Relaxed crystal structures

La5Te4 (I4/m), relaxed in r2SCAN:
{"group": "I4/m", "cell": {"a": 10.121, "c": 6.443}, "sites": [["La", "2a", 0, 0, 0], ["Te", "8h", 0.3021, 0.096, 0], ["La", "8h", 0.2045, 0.3982, 0]]}

CaLa4Te4 (I4/m), relaxed in r2SCAN:
{"group": "I4/m", "cell": {"a": 10.072, "c": 6.432}, "sites": [["Ca", "2a", 0, 0, 0], ["Te", "8h", 0.2948, 0.0949, 0], ["La", "8h", 0.204, 0.4017, 0]]}
